Relaxed structures from a DFT study of the intrinsic stacking fault on (111) in a random diamond-cubic Si0.667Ge0.333 alloy

They can include metastable forms and reference structures, such as a clean host or a free molecule. Learned potentials proposed many of the starting structures, and made any amorphous part.

The alloy (Ge48Si96), relaxed in r2SCAN:
144
Lattice="11.6963 -6.7529 0 0 13.5058 0 -1.9494 1.1255 19.139" pbc="T T T"
Si 7.783 -4.49 0.381
Si 1.978 -1.127 0.382
Ge 5.853 -1.134 0.392
Ge 9.742 -1.107 0.392
Si 3.94 2.24 0.378
Ge -0.04 2.258 0.414
Si 7.8 2.266 0.409
Si 5.827 5.606 0.427
Si 9.73 5.574 0.434
Ge 1.965 5.687 0.426
Si -0.023 9.008 0.409
Si 3.936 8.985 0.383
Si 5.863 -1.158 2.809
Si 9.757 -1.11 2.802
Si 0.009 2.244 2.82
Ge 3.923 2.281 2.791
Si 7.815 2.283 2.794
Si 1.973 5.63 2.837
Si 5.852 5.617 2.817
Si 9.727 5.617 2.814
Si -0.014 9.028 2.797
Ge 3.892 8.994 2.807
Ge 7.768 8.986 2.795
Ge 1.917 12.359 2.789
Si 5.84 -3.363 3.638
Ge 9.759 -3.359 3.6
Ge 3.922 -0.019 3.609
Ge 7.8 0.013 3.611
Si 1.932 3.387 3.566
Si 5.892 3.389 3.606
Si 9.754 3.381 3.605
Si 3.917 6.724 3.612
Si 7.786 6.722 3.608
Ge 0.007 6.768 3.623
Si 1.915 10.109 3.615
Si -0.039 13.512 3.569
Si 5.847 -3.373 6.005
Ge 9.718 -3.36 6.035
Ge 3.942 -0.025 6.044
Si 7.802 0.004 6.016
Si 5.88 3.344 5.965
Si 9.773 3.345 5.972
Ge 1.921 3.409 5.959
Si -0.025 6.758 6.023
Si 3.938 6.783 5.96
Si 7.782 6.769 5.975
Si 1.949 10.145 5.98
Ge -0.045 13.469 5.964
Ge 3.945 4.523 6.743
Si 7.755 -2.219 6.813
Ge 1.932 1.125 6.817
Si 5.895 1.137 6.811
Si 9.737 1.121 6.769
Si -0.018 4.538 6.791
Ge 7.819 4.497 6.783
Ge 1.963 7.88 6.788
Si 5.855 7.89 6.769
Si 9.711 7.864 6.765
Si -0.003 11.208 6.777
Si 3.901 11.206 6.804
Si 5.819 7.87 9.138
Si 0.001 11.269 9.141
Si 7.772 -2.22 9.174
Si 1.931 1.107 9.207
Si 5.878 1.109 9.174
Ge 9.717 1.123 9.171
Ge -0.024 4.492 9.182
Ge 3.94 4.516 9.178
Si 7.803 4.495 9.192
Ge 9.757 7.848 9.156
Si 1.988 7.913 9.188
Si 3.903 11.242 9.169
Si 9.752 5.588 9.941
Ge 7.759 9.015 9.942
Si 1.947 12.365 9.91
Si 5.836 -1.125 9.958
Si 9.706 -1.135 9.988
Si 0.012 2.226 9.988
Ge 3.913 2.217 9.982
Si 7.764 2.267 9.988
Ge 1.954 5.67 10.008
Si 5.89 5.654 9.955
Ge 0.024 9.024 9.979
Si 3.917 9.01 9.975
Si 5.845 -1.151 12.324
Si 9.768 -1.127 12.348
Si 0.008 2.271 12.348
Si 7.762 2.25 12.345
Ge 9.751 5.647 12.337
Si 3.922 8.984 12.345
Ge 1.924 12.382 12.307
Ge 7.786 -4.49 12.387
Si 3.912 2.284 12.375
Si 1.946 5.639 12.404
Ge 5.842 5.631 12.358
Si -0.004 8.961 12.371
Si 9.769 -3.354 13.113
Si 0.006 0.041 13.12
Ge 3.918 0.016 13.135
Si 1.959 3.382 13.111
Ge 7.794 -0.013 13.159
Ge 9.736 3.342 13.169
Si 5.853 3.364 13.166
Si -0.003 6.744 13.158
Si 7.794 6.748 13.169
Si 3.876 6.766 13.159
Ge 1.952 10.089 13.164
Si 5.813 10.148 13.159
Si 5.828 -3.337 15.521
Ge 9.695 -3.346 15.504
Ge 1.962 3.349 15.506
Si 5.897 3.367 15.531
Si 7.783 6.697 15.514
Si -0.005 6.813 15.526
Si 3.869 6.778 15.513
Ge 0.033 13.47 15.511
Ge 3.921 -0.008 15.58
Si 7.801 0.02 15.573
Si 9.744 3.363 15.569
Si 1.961 10.111 15.565
Si 7.743 -2.216 16.335
Si 9.747 1.134 16.348
Ge -0.005 4.55 16.308
Ge 3.946 4.521 16.339
Si 7.812 4.487 16.35
Si 1.95 7.881 16.341
Ge 5.845 7.886 16.292
Ge 9.715 7.85 16.308
Si 0.007 11.203 16.307
Si 1.954 1.114 16.367
Si 5.882 1.154 16.356
Si 3.89 11.223 16.354
Si 7.75 -2.249 18.715
Si 1.937 1.137 18.739
Si 5.844 1.173 18.732
Si 9.749 1.163 18.729
Ge 0.027 4.508 18.75
Si 7.788 4.489 18.743
Si 1.991 7.888 18.73
Ge 0.013 11.237 18.723
Si 3.902 11.226 18.725
Si 3.915 4.506 18.762
Ge 9.731 7.827 18.758
Ge 5.843 7.862 18.758

The alloy (Ge48Si96), relaxed in r2SCAN:
144
Lattice="11.6963 -6.7529 0 0 13.5058 0 0 -2.251 19.1401" pbc="T T T"
Ge 7.792 -4.477 0.416
Ge 11.651 -4.461 0.415
Ge 1.991 -1.134 0.413
Si 5.87 -1.123 0.354
Si 9.746 -1.101 0.4
Ge 3.951 2.244 0.421
Si 7.811 2.247 0.419
Si 11.658 2.224 0.41
Si 5.817 5.611 0.389
Si 9.724 5.565 0.392
Si 1.951 5.695 0.426
Si 3.925 8.969 0.368
Si 7.811 -4.529 2.824
Si 11.694 -4.482 2.816
Si 1.976 -1.139 2.819
Ge 5.871 -1.092 2.775
Si 9.763 -1.092 2.788
Si 3.928 2.238 2.835
Si 7.811 2.242 2.812
Si 11.674 2.25 2.799
Ge 5.826 5.62 2.812
Ge 9.711 5.593 2.802
Si 1.939 5.666 2.809
Ge 3.864 8.978 2.781
Ge 5.864 -3.392 3.605
Ge 9.744 -3.357 3.625
Ge 0.015 0.01 3.584
Si 3.888 0.005 3.58
Si 7.84 0.013 3.598
Si 5.869 3.344 3.605
Si 9.738 3.34 3.622
Ge 1.96 3.392 3.609
Si 3.862 6.74 3.634
Si 0.002 6.767 3.599
Si 7.784 6.763 3.632
Si 1.911 10.132 3.565
Ge 11.67 -6.74 6.023
Ge 5.886 -3.398 6.043
Si 9.748 -3.367 6.024
Ge 3.873 0.03 5.968
Si 7.827 -0.031 5.96
Si 1.928 3.383 6.014
Si 5.889 3.406 5.956
Si 9.732 3.389 5.985
Si 0.022 6.726 5.968
Si 3.898 6.773 5.993
Si 7.795 6.756 6.001
Ge 1.903 10.091 5.962
Ge 5.895 1.15 6.745
Si 9.705 -5.597 6.805
Ge 3.877 -2.252 6.822
Si 11.688 -2.251 6.763
Si 7.839 -2.235 6.812
Ge 9.765 1.119 6.787
Si 1.93 1.163 6.785
Ge 3.913 4.505 6.787
Si 7.803 4.515 6.771
Si 11.661 4.489 6.767
Si 1.942 7.833 6.782
Si 5.851 7.834 6.806
Si 7.768 4.494 9.141
Si 1.949 7.894 9.144
Si 9.722 -5.598 9.167
Si 3.879 -2.269 9.212
Si 7.824 -2.265 9.174
Ge 11.668 -2.251 9.165
Ge 1.923 1.116 9.177
Ge 5.89 1.142 9.179
Si 9.751 1.118 9.194
Si 3.939 4.537 9.187
Si 5.853 7.868 9.171
Ge 0.011 11.225 9.159
Ge 9.709 5.639 9.945
Si 0.005 8.963 9.944
Si 3.897 8.987 9.914
Si 7.788 -4.502 9.953
Si 11.655 -4.511 9.98
Ge 5.86 -1.159 9.984
Si 1.961 -1.149 9.992
Si 9.714 -1.112 9.984
Ge 3.902 2.292 10.006
Si 7.84 2.277 9.958
Ge 1.975 5.646 9.978
Si 5.867 5.634 9.976
Si 7.798 -4.528 12.319
Si 9.713 -1.129 12.34
Si 0.021 2.247 12.34
Si 5.873 5.607 12.347
Ge 0.006 9.02 12.341
Ge 3.875 9.004 12.311
Si 1.958 -1.107 12.352
Si 5.86 -1.093 12.377
Si 3.895 2.26 12.401
Ge 7.792 2.252 12.362
Si 1.948 5.583 12.37
Ge 9.737 5.639 12.391
Ge 5.872 -3.362 13.132
Si 0.024 0.026 13.116
Si 3.907 0.007 13.117
Si 1.956 10.169 13.125
Ge 9.746 -3.39 13.152
Si 7.804 -0.017 13.165
Ge 11.686 -0.04 13.169
Si 1.944 3.366 13.152
Si 5.823 3.388 13.157
Si 9.745 3.37 13.17
Ge 3.903 6.712 13.168
Si 7.763 6.775 13.162
Ge 11.647 -6.714 15.508
Ge 3.913 -0.024 15.513
Si 7.848 -0.016 15.529
Si 9.734 3.321 15.514
Si 1.939 3.435 15.518
Si 5.815 3.399 15.511
Si 7.777 6.8 15.527
Ge 1.983 10.093 15.517
Ge 5.876 -3.385 15.575
Si 9.753 -3.356 15.564
Si 11.692 -0.021 15.569
Si 3.909 6.734 15.569
Si 9.694 -5.582 16.339
Ge 5.902 1.142 16.34
Si 9.761 1.104 16.344
Ge 1.948 1.18 16.319
Si 3.889 4.5 16.334
Ge 7.792 4.513 16.275
Ge 11.666 4.481 16.307
Si 1.951 7.823 16.306
Si 3.911 -2.263 16.359
Si 7.839 -2.228 16.36
Si 11.695 -2.249 16.356
Si 5.837 7.85 16.363
Si 9.718 -5.568 18.72
Si 3.94 -2.258 18.725
Si 11.689 -2.25 18.747
Si 7.812 -2.234 18.743
Si 9.741 1.094 18.735
Si 3.901 4.491 18.723
Ge 7.785 4.471 18.732
Ge 1.943 7.818 18.72
Si 5.825 7.887 18.738
Si 5.899 1.136 18.762
Ge 1.963 1.182 18.767
Ge 11.662 4.483 18.754

The alloy (Ge48Si96), relaxed in r2SCAN:
144
Lattice="11.6963 -6.7529 0 0 13.5058 0 1.9494 1.1255 19.1392" pbc="T T T"
Si 11.64 -4.495 0.387
Si 5.85 -1.139 0.353
Ge 9.739 -1.128 0.398
Ge 3.933 2.215 0.406
Si 7.809 2.251 0.368
Si 11.669 2.254 0.405
Ge 5.832 5.616 0.419
Si 9.753 5.583 0.44
Ge 1.943 5.691 0.413
Si 3.937 9.002 0.415
Si 7.802 9.038 0.392
Si 1.976 12.38 0.428
Ge 11.654 -4.519 2.799
Si 9.76 -1.157 2.813
Ge 5.813 -1.147 2.773
Si 3.924 2.236 2.816
Ge 7.818 2.285 2.786
Si 11.707 2.282 2.79
Si 5.865 5.617 2.833
Si 9.755 5.609 2.824
Si 1.958 5.655 2.815
Si 3.895 9.025 2.8
Ge 7.786 9.004 2.813
Si 1.94 12.381 2.809
Si 9.735 -3.359 3.647
Si 3.867 0.006 3.577
Ge 7.816 -0.018 3.601
Ge 11.694 0.016 3.619
Ge 1.966 3.392 3.58
Si 5.833 3.383 3.58
Si 9.788 3.385 3.611
Si 7.812 6.722 3.597
Si 11.688 6.722 3.608
Ge 3.91 6.767 3.63
Si 1.957 10.136 3.588
Si 5.813 10.116 3.623
Si 7.833 6.782 5.949
Si 9.744 -3.371 6.011
Ge 3.856 -0.038 5.97
Ge 7.837 -0.024 6.04
Si 11.698 0.006 6.021
Si 9.775 3.342 5.969
Ge 1.924 3.391 6.021
Ge 5.821 3.407 5.969
Si 3.876 6.759 6.028
Si 11.681 6.768 5.974
Si 1.973 10.098 5.96
Si 5.846 10.149 5.986
Ge 7.843 4.526 6.746
Si 7.797 -2.297 6.807
Si 11.656 -2.221 6.808
Si 1.912 1.112 6.762
Ge 5.83 1.124 6.823
Si 9.789 1.136 6.814
Si 3.878 4.537 6.791
Ge 11.716 4.495 6.78
Si 1.938 7.876 6.765
Ge 5.862 7.882 6.789
Si 9.75 7.889 6.766
Si 3.89 11.206 6.779
Si 9.715 7.869 9.136
Si 3.897 11.268 9.141
Si 7.8 -2.262 9.171
Si 11.672 -2.221 9.169
Ge 1.959 1.096 9.153
Si 5.831 1.107 9.211
Si 9.774 1.109 9.176
Ge 3.873 4.491 9.183
Ge 7.838 4.518 9.181
Si 11.701 4.494 9.189
Ge 1.92 7.877 9.168
Si 5.888 7.913 9.19
Ge 11.657 -4.491 9.938
Si 5.845 -1.142 9.911
Si 1.954 12.341 9.938
Si 9.737 -1.126 9.954
Si 3.911 2.225 9.988
Ge 7.812 2.218 9.986
Si 11.665 2.267 9.986
Si 1.909 5.619 9.986
Ge 5.853 5.67 10.013
Si 9.791 5.655 9.958
Ge 3.924 9.023 9.98
Si 7.817 9.011 9.975
Si 9.746 -1.15 12.32
Ge 5.823 -1.123 12.307
Si 3.908 2.269 12.346
Si 11.665 2.25 12.343
Si 1.973 5.625 12.346
Si 7.822 8.985 12.346
Ge 1.955 12.4 12.335
Ge 11.685 -4.489 12.383
Si 7.811 2.285 12.379
Si 5.847 5.638 12.409
Ge 9.744 5.632 12.364
Si 3.899 8.961 12.373
Si 3.903 0.04 13.119
Ge 7.818 0.014 13.132
Si 1.972 3.398 13.107
Si 5.855 3.38 13.116
Si 9.712 -3.356 13.157
Ge 11.694 -0.014 13.155
Si 9.756 3.361 13.167
Si 3.896 6.743 13.161
Si 7.776 6.768 13.164
Si 11.697 6.751 13.169
Ge 1.942 10.096 13.169
Ge 5.851 10.092 13.167
Si 9.727 -3.335 15.519
Ge 3.929 -0.038 15.51
Ge 5.855 3.344 15.512
Ge 1.898 3.404 15.496
Si 9.798 3.362 15.531
Si 11.688 6.701 15.514
Si 3.89 6.813 15.53
Si 7.769 6.782 15.521
Ge 7.818 -0.013 15.575
Si 11.698 0.017 15.568
Si 1.95 10.118 15.571
Si 5.859 10.116 15.568
Si 11.644 -2.218 16.328
Ge 1.924 1.099 16.317
Ge 3.888 4.548 16.313
Ge 7.842 4.517 16.325
Si 11.714 4.49 16.343
Si 1.943 7.888 16.346
Si 5.843 7.887 16.339
Ge 9.752 7.891 16.291
Si 3.907 11.207 16.319
Si 7.791 -2.285 16.362
Si 5.851 1.104 16.366
Si 9.779 1.145 16.355
Si 7.809 -2.258 18.739
Si 11.675 -2.262 18.708
Si 5.85 1.079 18.737
Si 9.724 1.141 18.732
Si 7.83 4.488 18.738
Si 11.694 4.497 18.733
Si 1.93 7.919 18.726
Si 5.858 7.913 18.724
Ge 3.906 11.246 18.741
Ge 1.95 1.109 18.773
Ge 3.87 4.501 18.759
Ge 9.782 7.894 18.755

The alloy (Ge48Si96), relaxed in r2SCAN:
144
Lattice="11.6963 -6.7529 0 0 13.5058 0 0 -2.251 19.1399" pbc="T T T"
Si 3.916 -2.245 0.342
Si 5.876 1.128 0.348
Si 9.716 -5.6 0.363
Ge 7.787 -2.237 0.367
Ge 11.655 -2.225 0.397
Ge 1.987 1.094 0.396
Si 9.755 1.138 0.394
Ge 3.959 4.535 0.415
Si 7.816 4.474 0.406
Si 11.655 4.46 0.398
Si 1.947 7.849 0.386
Si 5.808 7.89 0.359
Ge 9.718 -5.631 2.768
Ge 3.857 -2.238 2.756
Si 7.805 -2.205 2.783
Si 1.972 1.123 2.797
Ge 5.86 1.142 2.775
Si 9.758 1.126 2.79
Si 11.674 4.437 2.773
Si -0.001 4.543 2.809
Si 3.933 4.532 2.831
Si 7.816 4.49 2.791
Ge 5.838 7.84 2.774
Si 1.944 7.851 2.772
Si 1.914 10.085 3.539
Ge 5.87 -3.357 3.587
Ge 9.743 -3.336 3.621
Ge 0.022 -0.04 3.563
Si 3.884 0.019 3.565
Si 7.83 0.003 3.586
Ge 1.958 3.389 3.602
Si 5.869 3.416 3.588
Si 9.736 3.358 3.595
Si 7.794 6.71 3.608
Si 0.003 6.768 3.589
Si 3.867 6.754 3.614
Ge 11.67 -6.748 6.02
Ge 5.89 -3.397 6.042
Si 9.746 -3.371 6.032
Ge 3.874 0.032 5.968
Si 7.828 -0.031 5.966
Si 1.926 3.38 6.022
Si 5.888 3.414 5.959
Si 9.731 3.393 5.981
Si 0.025 6.727 5.975
Si 7.794 6.747 5.997
Si 3.897 6.775 5.994
Ge 1.905 10.087 5.956
Si 9.704 -5.604 6.804
Ge 3.878 -2.254 6.822
Si 11.687 -2.254 6.772
Si 7.84 -2.235 6.822
Ge 9.766 1.122 6.792
Si 1.928 1.158 6.791
Ge 5.896 1.153 6.751
Ge 3.91 4.506 6.797
Si 7.804 4.513 6.783
Si 11.662 4.484 6.771
Si 1.943 7.833 6.792
Si 5.853 7.832 6.805
Si 9.722 -5.602 9.168
Si 3.879 -2.27 9.212
Si 7.824 -2.266 9.182
Ge 11.668 -2.252 9.173
Ge 1.921 1.113 9.182
Ge 5.889 1.144 9.185
Si 9.751 1.12 9.2
Si 3.937 4.539 9.196
Si 7.769 4.494 9.15
Si 1.95 7.895 9.152
Si 5.855 7.869 9.171
Ge 0.012 11.223 9.162
Ge 9.711 5.638 9.95
Si 3.899 8.989 9.918
Si 7.79 -4.502 9.957
Si 11.654 -4.512 9.985
Si 1.962 -1.151 9.995
Ge 5.86 -1.157 9.987
Si 9.715 -1.11 9.99
Ge 3.9 2.294 10.011
Si 7.84 2.279 9.965
Ge 1.973 5.649 9.986
Si 5.867 5.637 9.981
Si 0.005 8.964 9.951
Si 7.798 -4.528 12.323
Si 9.713 -1.128 12.347
Si 0.021 2.246 12.346
Ge 0.006 9.024 12.347
Ge 3.877 9.008 12.315
Si 1.96 -1.107 12.354
Si 5.86 -1.093 12.381
Si 3.893 2.261 12.407
Ge 7.791 2.255 12.368
Si 1.946 5.586 12.378
Si 5.871 5.61 12.352
Ge 9.737 5.64 12.395
Ge 5.874 -3.363 13.141
Si 0.026 0.022 13.118
Si 3.908 0.005 13.12
Si 1.957 10.17 13.131
Ge 9.746 -3.393 13.159
Si 7.803 -0.016 13.168
Ge 11.685 -0.036 13.176
Si 1.943 3.366 13.158
Si 5.821 3.389 13.162
Si 9.745 3.371 13.177
Ge 3.901 6.715 13.173
Si 7.763 6.773 13.165
Ge 11.65 -6.725 15.508
Ge 3.915 -0.026 15.517
Si 7.847 -0.013 15.532
Si 9.734 3.32 15.521
Si 1.937 3.434 15.526
Si 5.813 3.402 15.517
Si 7.777 6.793 15.529
Ge 1.984 10.093 15.524
Ge 5.878 -3.388 15.587
Si 9.752 -3.361 15.573
Si 11.69 -0.016 15.576
Si 3.906 6.737 15.574
Si 9.699 -5.595 16.334
Ge 5.899 1.146 16.339
Ge 1.947 1.174 16.313
Si 3.887 4.506 16.335
Ge 7.792 4.509 16.282
Ge 11.668 4.475 16.315
Si 1.949 7.826 16.315
Si 3.914 -2.264 16.362
Si 7.84 -2.225 16.357
Si 11.691 -2.244 16.352
Si 9.758 1.108 16.351
Si 5.838 7.846 16.364
Si 9.728 -5.641 18.695
Si 3.951 -2.266 18.711
Si 7.825 -2.213 18.716
Si 11.689 -2.216 18.719
Ge 1.965 1.143 18.739
Si 5.896 1.117 18.743
Si 9.736 1.113 18.725
Si 3.89 4.527 18.703
Ge 7.772 4.492 18.727
Ge 11.658 4.473 18.75
Ge 1.94 7.871 18.715
Si 5.827 7.864 18.721

The alloy (Ge48Si96), relaxed in r2SCAN:
144
Lattice="11.6963 -6.7529 0 0 13.5058 0 1.9494 1.1255 19.1393" pbc="T T T"
Si 5.867 1.126 0.335
Ge 7.787 -2.252 0.381
Ge 11.643 -2.229 0.391
Ge 1.982 1.083 0.408
Si 9.752 1.144 0.372
Ge 3.954 4.533 0.39
Si 7.816 4.473 0.405
Si 11.662 4.468 0.418
Si 1.945 7.859 0.386
Si 5.812 7.9 0.365
Si 9.731 7.907 0.378
Si 3.924 11.254 0.351
Si 7.812 -2.272 2.805
Si 11.654 -2.255 2.802
Si 1.94 1.081 2.815
Ge 5.818 1.147 2.753
Si 9.752 1.161 2.752
Si 3.916 4.504 2.794
Si 7.812 4.498 2.791
Si 11.688 4.485 2.804
Si 1.94 7.893 2.766
Ge 5.873 7.896 2.783
Ge 9.766 7.886 2.791
Ge 3.903 11.248 2.769
Si 9.743 -3.36 3.627
Si 3.876 0.002 3.571
Ge 7.822 -0.001 3.571
Ge 11.685 0.011 3.594
Ge 1.938 3.366 3.561
Si 5.852 3.411 3.555
Si 9.747 3.37 3.585
Si 7.816 6.73 3.581
Si 11.714 6.721 3.6
Ge 3.873 6.754 3.617
Si 1.931 10.11 3.581
Si 5.88 10.153 3.613
Si 9.745 -3.372 6.012
Ge 3.862 -0.036 5.977
Ge 7.842 -0.02 6.032
Si 11.696 0.007 6.016
Si 9.769 3.341 5.966
Ge 1.921 3.389 6.022
Ge 5.823 3.412 5.963
Si 3.87 6.758 6.03
Si 7.833 6.782 5.951
Si 11.684 6.766 5.983
Si 1.974 10.095 5.968
Si 5.858 10.152 5.993
Si 7.804 -2.291 6.815
Si 11.655 -2.219 6.812
Si 1.915 1.112 6.773
Ge 5.837 1.128 6.825
Si 9.791 1.138 6.817
Si 3.878 4.536 6.792
Ge 7.843 4.528 6.757
Ge 11.714 4.492 6.787
Si 1.935 7.874 6.775
Ge 5.86 7.881 6.791
Si 9.751 7.888 6.773
Si 3.895 11.205 6.782
Si 9.715 7.869 9.142
Si 3.899 11.268 9.145
Si 7.804 -2.258 9.177
Si 11.672 -2.221 9.174
Ge 1.96 1.096 9.163
Si 5.834 1.109 9.215
Si 9.775 1.109 9.179
Ge 3.873 4.489 9.184
Ge 7.838 4.519 9.191
Si 11.699 4.493 9.196
Ge 1.918 7.876 9.175
Si 5.886 7.914 9.192
Ge 11.656 -4.491 9.945
Si 5.845 -1.141 9.916
Si 1.953 12.339 9.944
Si 9.739 -1.126 9.962
Si 3.912 2.225 9.993
Ge 7.813 2.217 9.992
Si 11.662 2.265 9.992
Si 1.908 5.616 9.99
Ge 5.849 5.67 10.014
Si 9.789 5.654 9.964
Ge 3.921 9.022 9.984
Si 7.814 9.012 9.978
Si 9.747 -1.151 12.327
Ge 5.824 -1.121 12.313
Si 11.663 2.248 12.349
Si 1.971 5.623 12.35
Si 7.819 8.986 12.349
Ge 1.954 12.399 12.342
Ge 11.684 -4.49 12.389
Si 3.91 2.269 12.352
Si 7.812 2.284 12.385
Si 5.844 5.637 12.41
Ge 9.74 5.63 12.368
Si 3.895 8.96 12.377
Si 3.905 0.041 13.126
Ge 7.822 0.015 13.14
Si 1.974 3.397 13.114
Si 5.858 3.382 13.121
Si 9.711 -3.356 13.163
Ge 11.696 -0.015 13.162
Si 9.756 3.361 13.174
Si 3.894 6.742 13.163
Si 11.694 6.749 13.173
Si 7.772 6.768 13.165
Ge 1.939 10.094 13.176
Ge 5.849 10.093 13.171
Si 9.725 -3.336 15.525
Ge 3.932 -0.035 15.518
Ge 5.864 3.35 15.518
Ge 1.901 3.404 15.504
Si 9.802 3.363 15.538
Si 11.683 6.701 15.517
Si 3.889 6.81 15.532
Si 7.765 6.783 15.521
Ge 7.826 -0.009 15.585
Si 11.703 0.016 15.576
Si 1.945 10.115 15.578
Si 5.855 10.117 15.573
Si 11.646 -2.221 16.329
Ge 1.92 1.098 16.31
Ge 3.893 4.546 16.314
Ge 7.851 4.523 16.333
Si 5.838 7.887 16.339
Ge 9.744 7.889 16.291
Si 3.899 11.208 16.317
Si 7.788 -2.281 16.357
Si 5.859 1.109 16.362
Si 9.788 1.147 16.362
Si 11.712 4.491 16.351
Si 1.947 7.885 16.353
Si 7.779 -2.266 18.711
Si 11.674 -2.271 18.688
Si 5.894 1.103 18.711
Si 9.77 1.154 18.722
Ge 3.905 4.51 18.74
Si 7.845 4.493 18.733
Si 11.692 4.499 18.726
Si 1.942 7.913 18.719
Si 5.84 7.912 18.709
Ge 9.727 7.873 18.74
Ge 3.891 11.254 18.719
Ge 1.912 14.6 18.745

The alloy (Ge48Si96), relaxed in r2SCAN:
144
Lattice="11.6963 -6.7529 0 0 13.5058 0 -1.9494 1.1255 19.1393" pbc="T T T"
Si 5.873 1.132 0.332
Si 9.722 -5.608 0.366
Si 3.923 -2.253 0.352
Ge 7.775 -2.244 0.371
Ge 11.655 -2.226 0.382
Ge 1.982 1.092 0.407
Si 9.753 1.143 0.382
Ge 3.958 4.533 0.413
Si 7.814 4.473 0.414
Si 1.949 7.86 0.395
Si 5.811 7.898 0.364
Si -0.033 11.216 0.405
Ge 5.849 1.172 2.745
Si 7.773 -2.255 2.789
Si 1.918 1.138 2.812
Si 9.762 1.158 2.766
Si 0.012 4.505 2.788
Si 3.904 4.516 2.831
Si 7.806 4.492 2.803
Ge 9.743 7.841 2.772
Si 1.969 7.883 2.782
Ge 5.846 7.87 2.783
Si -0.001 11.229 2.784
Ge 3.899 11.223 2.77
Si 1.943 3.383 3.547
Si 5.869 -3.374 3.619
Ge 9.743 -3.359 3.582
Ge 3.876 0.018 3.594
Ge 7.822 0.005 3.597
Si 5.856 3.413 3.598
Si 9.751 3.378 3.59
Si 7.793 6.716 3.599
Ge 0.009 6.763 3.597
Si 3.876 6.755 3.594
Si 1.929 10.106 3.587
Si 0.016 13.469 3.553
Si 5.851 -3.374 6.005
Ge 9.717 -3.362 6.034
Ge 3.941 -0.022 6.045
Si 7.805 0.004 6.016
Si 5.875 3.346 5.973
Si 9.772 3.344 5.975
Ge 1.919 3.41 5.959
Si -0.024 6.758 6.018
Si 3.927 6.79 5.961
Si 7.78 6.766 5.981
Si 1.953 10.144 5.975
Ge -0.04 13.463 5.965
Si 7.755 -2.219 6.818
Ge 1.932 1.125 6.828
Si 5.896 1.137 6.813
Si 9.738 1.12 6.772
Si -0.021 4.538 6.793
Ge 3.941 4.529 6.754
Ge 7.817 4.496 6.794
Ge 1.956 7.883 6.801
Si 5.851 7.89 6.774
Si 9.712 7.861 6.767
Si -0.001 11.204 6.783
Si 3.902 11.207 6.803
Si 5.818 7.869 9.143
Si 0.003 11.268 9.146
Si 7.773 -2.222 9.177
Si 1.933 1.108 9.216
Si 5.878 1.108 9.176
Ge 9.719 1.122 9.174
Ge -0.025 4.491 9.184
Ge 3.937 4.518 9.188
Si 7.803 4.494 9.201
Ge 9.76 7.847 9.159
Si 1.985 7.915 9.199
Si 3.904 11.244 9.169
Si 9.755 5.586 9.946
Ge 7.761 9.013 9.945
Si 1.95 12.364 9.916
Si 5.839 -1.127 9.96
Si 9.707 -1.137 9.991
Si 0.014 2.226 9.994
Ge 3.916 2.216 9.988
Si 7.767 2.264 9.991
Ge 1.952 5.669 10.016
Si 5.891 5.654 9.963
Ge 0.023 9.024 9.988
Si 3.917 9.011 9.978
Si 5.848 -1.151 12.326
Si 7.765 2.247 12.349
Ge 9.754 5.647 12.343
Si 3.921 8.986 12.349
Ge 1.928 12.383 12.312
Ge 7.787 -4.49 12.391
Si 9.77 -1.13 12.351
Si 0.011 2.27 12.353
Si 3.914 2.283 12.381
Si 1.945 5.637 12.411
Ge 5.842 5.63 12.367
Si -0.004 8.961 12.379
Si 9.771 -3.355 13.117
Si 0.008 0.041 13.127
Ge 3.922 0.015 13.141
Si 1.96 3.38 13.12
Si 5.812 -3.357 13.163
Ge 7.797 -0.016 13.163
Ge 9.735 3.343 13.177
Si 5.856 3.361 13.171
Si -0.006 6.744 13.163
Si 7.795 6.748 13.173
Si 3.872 6.768 13.162
Ge 1.95 10.092 13.17
Si 5.826 -3.336 15.526
Ge 9.698 -3.346 15.508
Ge 1.966 3.348 15.517
Si 5.899 3.365 15.535
Si 7.783 6.701 15.517
Si -0.012 6.812 15.531
Si 3.862 6.782 15.517
Ge 0.034 13.471 15.52
Ge 3.925 -0.009 15.587
Si 7.803 0.016 15.578
Si 9.74 3.364 15.578
Si 1.954 10.114 15.571
Si 7.746 -2.22 16.337
Ge -0.001 4.548 16.309
Ge 3.951 4.526 16.334
Si 1.938 7.885 16.342
Ge 5.841 7.886 16.285
Ge 9.718 7.851 16.309
Si 0.001 11.206 16.314
Si 1.96 1.11 16.368
Si 5.889 1.149 16.358
Si 9.744 1.135 16.355
Si 7.809 4.491 16.352
Si 3.887 11.222 16.354
Si 7.773 -2.269 18.698
Si 1.997 1.106 18.72
Si 5.874 1.16 18.717
Si 9.743 1.165 18.722
Ge 0.016 4.515 18.732
Si 3.946 4.497 18.735
Si 7.789 4.496 18.728
Ge 9.711 7.847 18.742
Si 1.941 7.908 18.713
Ge 5.822 7.867 18.732
Si 3.876 11.238 18.707
Ge -0.005 11.252 18.715
